Relaxed structures from a DFT study of interstitial F in GeSi3 (P-4m2)

They can include metastable forms and reference structures, such as a clean host or a free molecule. Learned potentials proposed many of the starting structures, and made any amorphous part.

A periodic cell (FGe12Si36, charge +1), relaxed in HSE06:
49
Lattice="-3.8855 -7.7711 -5.4926 3.8855 -7.7711 5.4926 -7.7711 3.8855 5.4926" pbc="T T T"
Si -1.979 -9.731 -2.728
Si -5.85 -5.825 -2.743
Si -1.962 -5.815 -2.726
Si -1.973 -11.665 -1.39
Si -5.837 -7.759 -1.409
Si -1.962 -7.78 -1.412
Si -5.866 -3.896 -1.388
Si -1.986 -3.889 -1.373
Ge -0.042 -11.687 0.027
Ge -7.752 -7.771 0.012
Ge -3.902 -7.748 0.004
Ge -7.782 -3.896 0.03
Ge -3.939 -3.865 0.024
Ge -0.045 -3.899 0.022
Ge -0.021 -0.019 0.019
Ge -0.094 -7.827 0.086
Si -7.855 -1.873 1.324
Si -3.834 -1.831 1.292
Si -0.019 -13.622 1.417
Si -3.909 -9.701 1.394
Si -7.812 -5.841 1.428
Si -3.91 -5.817 1.415
Si -0.007 -5.838 1.409
Si -0.035 -1.959 1.418
Si -0.049 -9.774 1.46
Si -5.843 -1.5 2.442
Si -5.847 -9.792 2.741
Si -5.864 -6.017 2.749
Si -1.961 -5.832 2.738
Si 1.939 -5.813 2.74
Si -1.994 -9.733 2.775
Si 1.919 -9.73 2.771
Si -1.983 -1.93 2.761
F -5.783 -3.131 3.174
Si 1.969 -7.754 4.049
Si -5.844 -11.687 4.118
Si -5.888 -7.894 4.098
Si -1.961 -7.767 4.07
Si -1.978 -3.896 4.079
Si -5.84 0.053 4.16
Si -5.856 -4.384 4.409
Ge -3.928 -7.723 5.433
Ge 0.026 -7.681 5.406
Ge -0.037 -3.866 5.492
Ge -3.853 -3.937 5.58
Si -3.892 -5.877 6.949
Si -0.01 -5.808 6.881
Si -3.907 -1.942 6.896
Si -1.935 -5.836 8.254

A periodic cell (FGe12Si36, net moment 1 μB), relaxed in HSE06:
49
Lattice="-3.8855 -7.7711 -5.4926 3.8855 -7.7711 5.4926 -7.7711 3.8855 5.4926" pbc="T T T"
Si -5.871 -5.785 -2.689
Si -1.899 -5.755 -2.648
Si -1.963 -11.66 -1.425
Si -5.817 -7.765 -1.403
Si -1.947 -7.762 -1.41
Si -5.859 -3.845 -1.358
Si -1.92 -3.831 -1.337
Ge -0.029 -11.58 -0.025
Ge -3.878 -7.776 0.005
Ge 0.021 -3.958 0.042
Ge -7.812 -3.881 0.026
Ge -3.89 -3.889 0.025
F 0.129 -14.542 0.607
Si -3.889 -9.718 1.399
Si -0.034 -9.702 1.368
Si -0.007 -5.891 1.415
Si -7.776 -5.847 1.387
Si -3.89 -5.839 1.408
Si -3.886 -1.952 1.409
Si -7.795 -1.933 1.415
Si 0 -2.046 1.45
Si 0.016 -13.275 1.623
Si -5.841 -9.721 2.735
Si -1.951 -9.704 2.749
Si -9.701 -5.827 2.747
Si -5.839 -5.849 2.744
Si -5.836 -1.95 2.744
Si -1.947 -5.837 2.755
Si -1.949 -1.944 2.76
Si -5.753 -11.728 3.957
Si 1.889 -7.836 3.975
Si -5.836 -7.788 4.09
Si -1.937 -7.774 4.094
Si -5.835 -3.9 4.074
Si -1.956 -3.89 4.086
Si -5.835 -0.007 4.077
Ge -7.765 3.021 4.901
Ge -3.886 -7.786 5.485
Ge 0.035 -7.814 5.466
Ge -7.775 -3.892 5.483
Ge -3.896 -3.907 5.485
Ge -0.008 -3.885 5.482
Ge -3.887 -0.016 5.48
Si 0.045 -5.862 6.825
Si -3.885 -5.85 6.872
Si -3.894 -1.959 6.875
Si -1.89 -5.893 8.148
Si -5.859 -5.88 8.17
Si -5.827 -1.953 8.231

A periodic cell (FGe12Si36, charge -1), relaxed in HSE06:
49
Lattice="-3.8855 -7.7711 -5.4926 3.8855 -7.7711 5.4926 -7.7711 3.8855 5.4926" pbc="T T T"
F -3.883 -7.769 -2.754
Si -5.86 -5.8 -2.75
Si -1.919 -11.67 -1.408
Si -5.777 -7.773 -1.439
Si -1.977 -7.77 -1.432
Si -5.846 -3.88 -1.398
Si -1.925 -3.876 -1.404
Ge 0.005 -11.689 0.021
Ge -3.877 -11.643 -0.011
Ge -7.735 -7.776 -0.029
Ge -0.032 -7.769 -0.009
Ge -7.785 -3.885 0.021
Ge -3.885 -3.904 -0.009
Ge 0.003 -3.86 0.016
Ge -3.878 -7.763 0.053
Si 0 -13.643 1.418
Si -3.879 -9.716 1.418
Si -0.005 -9.719 1.38
Si -7.759 -5.852 1.397
Si -3.875 -5.822 1.431
Si 0.006 -5.825 1.38
Si -3.897 -1.968 1.395
Si -7.761 -1.928 1.403
Si 0.004 -1.914 1.419
Si -5.829 -9.71 2.747
Si 1.922 -9.725 2.738
Si -9.686 -5.856 2.748
Si 1.936 -5.828 2.738
Si -1.969 -1.973 2.741
Si -9.69 -1.911 2.746
Si -5.825 -1.944 2.749
Si -1.933 -9.716 2.753
Si -5.825 -5.818 2.755
Si -1.92 -5.823 2.751
Si -5.828 -11.662 4.069
Si -5.834 -7.765 4.086
Si -1.927 -7.768 4.08
Si 1.936 -7.777 4.053
Si -5.838 -3.882 4.101
Si -1.948 -3.893 4.091
Si -5.827 -0.007 4.094
Ge -3.876 -7.767 5.482
Ge 0.012 -7.779 5.498
Ge -3.888 -3.887 5.504
Si -3.896 -5.834 6.898
Si -0.014 -5.818 6.88
Si -3.889 -1.932 6.888
Si -1.946 -5.839 8.235
Ge -3.895 -3.896 10.937

A periodic cell (FGe12Si36, charge +1), relaxed in DD-RSH-CAM:
49
Lattice="-3.8855 -7.7711 -5.4926 3.8855 -7.7711 5.4926 -7.7711 3.8855 5.4926" pbc="T T T"
Si -1.979 -9.731 -2.728
Si -5.85 -5.829 -2.745
Si -1.965 -5.816 -2.729
Si -1.972 -11.665 -1.398
Si -5.84 -7.761 -1.416
Si -1.962 -7.778 -1.42
Si -5.867 -3.903 -1.395
Si -1.985 -3.89 -1.384
Ge -0.039 -11.684 0.024
Ge -7.754 -7.768 0.013
Ge -3.905 -7.75 0.001
Ge -7.785 -3.896 0.029
Ge -3.936 -3.867 0.02
Ge -0.047 -3.899 0.022
Ge -0.018 -0.019 0.016
Ge -0.098 -7.824 0.089
Si -7.856 -1.877 1.33
Si -3.83 -1.837 1.299
Si -0.021 -13.621 1.419
Si -3.907 -9.7 1.401
Si -7.814 -5.838 1.433
Si -3.91 -5.818 1.417
Si -0.01 -5.836 1.418
Si -0.033 -1.959 1.423
Si -0.048 -9.774 1.466
Si -5.841 -1.533 2.451
Si -5.844 -9.791 2.741
Si -5.863 -6.008 2.746
Si -1.965 -5.828 2.74
Si -1.993 -9.738 2.778
Si 1.918 -9.728 2.769
Si -1.979 -1.933 2.761
F -5.79 -3.108 3.21
Si 1.97 -7.752 4.041
Si -5.842 -11.69 4.107
Si -5.884 -7.89 4.091
Si -1.961 -7.768 4.061
Si -1.979 -3.894 4.075
Si -5.842 0.046 4.153
Si -5.858 -4.364 4.397
Ge -3.924 -7.723 5.434
Ge 0.024 -7.683 5.407
Ge -0.035 -3.865 5.493
Ge -3.852 -3.935 5.585
Si -0.011 -5.809 6.888
Si -3.902 -1.938 6.901
Si -3.892 -5.881 6.956
Si -5.831 -1.926 8.229
Si -1.935 -5.842 8.254

A periodic cell (FGe12Si36, net moment 1 μB), relaxed in DD-RSH-CAM:
49
Lattice="-3.8855 -7.7711 -5.4926 3.8855 -7.7711 5.4926 -7.7711 3.8855 5.4926" pbc="T T T"
F -3.751 -6.885 -4.719
Si -5.874 -5.764 -2.68
Si -1.895 -5.729 -2.639
Si -1.965 -11.651 -1.44
Si -5.819 -7.757 -1.411
Si -1.95 -7.751 -1.421
Si -5.863 -3.832 -1.35
Si -1.913 -3.814 -1.331
Ge -3.879 -7.77 -0.003
Ge -0.008 -7.803 -0.013
Ge 0.026 -3.976 0.043
Ge -7.815 -3.877 0.034
Ge -3.888 -3.884 0.026
Si -3.889 -9.713 1.391
Si -0.034 -9.737 1.364
Si -0.012 -5.912 1.413
Si -7.772 -5.848 1.388
Si -3.882 -5.837 1.406
Si -0.005 -2.064 1.444
Si -7.8 -1.922 1.413
Si -3.892 -1.946 1.407
Si 0.014 -13.296 1.628
Si -5.841 -9.714 2.723
Si -1.953 -9.705 2.744
Si -9.705 -5.817 2.735
Si -5.831 -5.842 2.738
Si -5.841 -1.951 2.741
Si -1.946 -5.827 2.759
Si -1.953 -1.936 2.752
Si -5.753 -11.709 3.958
Si 1.889 -7.816 3.97
Si -5.83 -7.785 4.075
Si -1.936 -7.771 4.085
Si -5.836 -3.899 4.072
Si -1.95 -3.877 4.084
Si -5.839 -0.007 4.067
Ge -7.767 3.016 4.894
Ge -7.798 -7.738 5.45
Ge -3.885 -7.778 5.479
Ge 0.034 -7.806 5.464
Ge -3.894 -3.91 5.479
Ge -0.002 -3.884 5.481
Ge -3.891 -0.012 5.471
Si 0.046 -5.857 6.83
Si -3.882 -5.846 6.876
Si -3.892 -1.957 6.864
Si -5.855 -5.869 8.171
Si -1.891 -5.883 8.155
Si -5.827 -1.941 8.217

A periodic cell (FGe12Si36, charge -1), relaxed in DD-RSH-CAM:
49
Lattice="-3.8855 -7.7711 -5.4926 3.8855 -7.7711 5.4926 -7.7711 3.8855 5.4926" pbc="T T T"
F -3.883 -7.769 -2.754
Si -5.86 -5.8 -2.75
Si -1.919 -11.67 -1.408
Si -5.777 -7.773 -1.439
Si -1.977 -7.77 -1.432
Si -5.846 -3.88 -1.398
Si -1.925 -3.876 -1.404
Ge 0.005 -11.689 0.021
Ge -3.877 -11.643 -0.011
Ge -7.735 -7.776 -0.029
Ge -0.032 -7.769 -0.009
Ge -7.785 -3.885 0.021
Ge -3.885 -3.904 -0.009
Ge 0.003 -3.86 0.016
Ge -3.878 -7.763 0.053
Si 0 -13.643 1.418
Si -3.879 -9.716 1.418
Si -0.005 -9.719 1.38
Si -7.759 -5.852 1.397
Si -3.875 -5.822 1.431
Si 0.006 -5.825 1.38
Si -3.897 -1.968 1.395
Si -7.761 -1.928 1.403
Si 0.004 -1.914 1.419
Si -5.829 -9.71 2.747
Si 1.922 -9.725 2.738
Si -9.686 -5.856 2.748
Si 1.936 -5.828 2.738
Si -1.969 -1.973 2.741
Si -9.69 -1.911 2.746
Si -5.825 -1.944 2.749
Si -1.933 -9.716 2.753
Si -5.825 -5.818 2.755
Si -1.92 -5.823 2.751
Si -5.828 -11.662 4.069
Si -5.834 -7.765 4.086
Si -1.927 -7.768 4.08
Si 1.936 -7.777 4.053
Si -5.838 -3.882 4.101
Si -1.948 -3.893 4.091
Si -5.827 -0.007 4.094
Ge -3.876 -7.767 5.482
Ge 0.012 -7.779 5.498
Ge -3.888 -3.887 5.504
Si -3.896 -5.834 6.898
Si -0.014 -5.818 6.88
Si -3.889 -1.932 6.888
Si -1.946 -5.839 8.235
Ge -3.895 -3.896 10.937

A periodic cell (FGe12Si36, net moment 1 μB), relaxed in HSE06:
49
Lattice="-3.8855 -7.7711 -5.4926 3.8855 -7.7711 5.4926 -7.7711 3.8855 5.4926" pbc="T T T"
F -3.755 -6.893 -4.71
Si -5.883 -5.764 -2.68
Si -1.89 -5.732 -2.636
Si -1.964 -11.655 -1.432
Si -5.817 -7.756 -1.406
Si -1.947 -7.754 -1.414
Si -5.867 -3.83 -1.35
Si -1.915 -3.813 -1.328
Ge -0.025 -11.628 -0.036
Ge -3.877 -7.771 -0.002
Ge 0.027 -3.976 0.038
Ge -7.818 -3.873 0.031
Ge -3.892 -3.882 0.024
Si -3.882 -9.715 1.388
Si -0.034 -9.735 1.359
Si -0.009 -5.908 1.408
Si -7.779 -5.844 1.382
Si -3.89 -5.835 1.4
Si -0.002 -2.066 1.434
Si -7.794 -1.925 1.415
Si -3.884 -1.947 1.407
Si 0.013 -13.298 1.638
Si -5.834 -9.714 2.722
Si -1.95 -9.699 2.745
Si -9.708 -5.821 2.739
Si -5.84 -5.845 2.737
Si -1.949 -5.832 2.749
Si -5.835 -1.945 2.744
Si -1.945 -1.937 2.755
Si -5.754 -11.713 3.958
Si 1.884 -7.82 3.972
Si -5.829 -7.787 4.082
Si -1.935 -7.766 4.091
Si -5.836 -3.9 4.071
Si -1.954 -3.885 4.082
Si -5.833 -0.001 4.073
Ge -7.769 3.024 4.887
Ge -3.883 -7.783 5.482
Ge 0.033 -7.807 5.466
Ge -7.776 -3.914 5.479
Ge -3.896 -3.904 5.478
Ge -0.006 -3.881 5.476
Ge -3.887 -0.012 5.474
Si 0.041 -5.854 6.823
Si -3.885 -5.845 6.866
Si -3.889 -1.955 6.866
Si -1.896 -5.883 8.149
Si -5.856 -5.87 8.168
Si -5.828 -1.944 8.218

A periodic cell (FGe12Si36, net moment 1 μB), relaxed in DD-RSH-CAM:
49
Lattice="-3.8855 -7.7711 -5.4926 3.8855 -7.7711 5.4926 -7.7711 3.8855 5.4926" pbc="T T T"
Si -5.873 -5.786 -2.685
Si -1.895 -5.755 -2.646
Si -1.959 -11.658 -1.431
Si -5.822 -7.767 -1.405
Si -1.948 -7.764 -1.415
Si -5.86 -3.845 -1.361
Si -1.918 -3.829 -1.338
Ge -0.026 -11.59 -0.023
Ge -3.881 -7.775 0.002
Ge 0.026 -3.953 0.044
Ge -7.812 -3.886 0.031
Ge -3.891 -3.891 0.027
F 0.127 -14.556 0.62
Si -3.89 -9.716 1.399
Si -0.035 -9.706 1.373
Si -7.769 -5.853 1.394
Si -0.013 -5.891 1.423
Si -3.883 -5.842 1.411
Si -3.893 -1.95 1.411
Si -7.796 -1.929 1.411
Si -0.007 -2.04 1.46
Si 0.014 -13.289 1.628
Si -5.843 -9.717 2.73
Si -1.955 -9.706 2.748
Si -5.831 -5.85 2.744
Si -9.7 -5.827 2.741
Si -5.842 -1.957 2.743
Si -1.949 -5.831 2.764
Si -1.959 -1.943 2.761
Si -5.749 -11.72 3.952
Si 1.888 -7.829 3.966
Si -5.834 -7.789 4.084
Si -1.937 -7.774 4.087
Si -5.835 -3.904 4.07
Si -1.953 -3.884 4.089
Si -5.839 -0.01 4.065
Ge -7.764 3.03 4.905
Ge -3.885 -7.778 5.484
Ge 0.035 -7.814 5.463
Ge -7.775 -3.892 5.483
Ge -3.897 -3.912 5.485
Ge -0.002 -3.883 5.483
Ge -3.895 -0.015 5.476
Si 0.048 -5.863 6.826
Si -3.88 -5.848 6.883
Si -3.891 -1.96 6.872
Si -5.856 -5.879 8.17
Si -1.885 -5.891 8.152
Si -5.825 -1.946 8.224
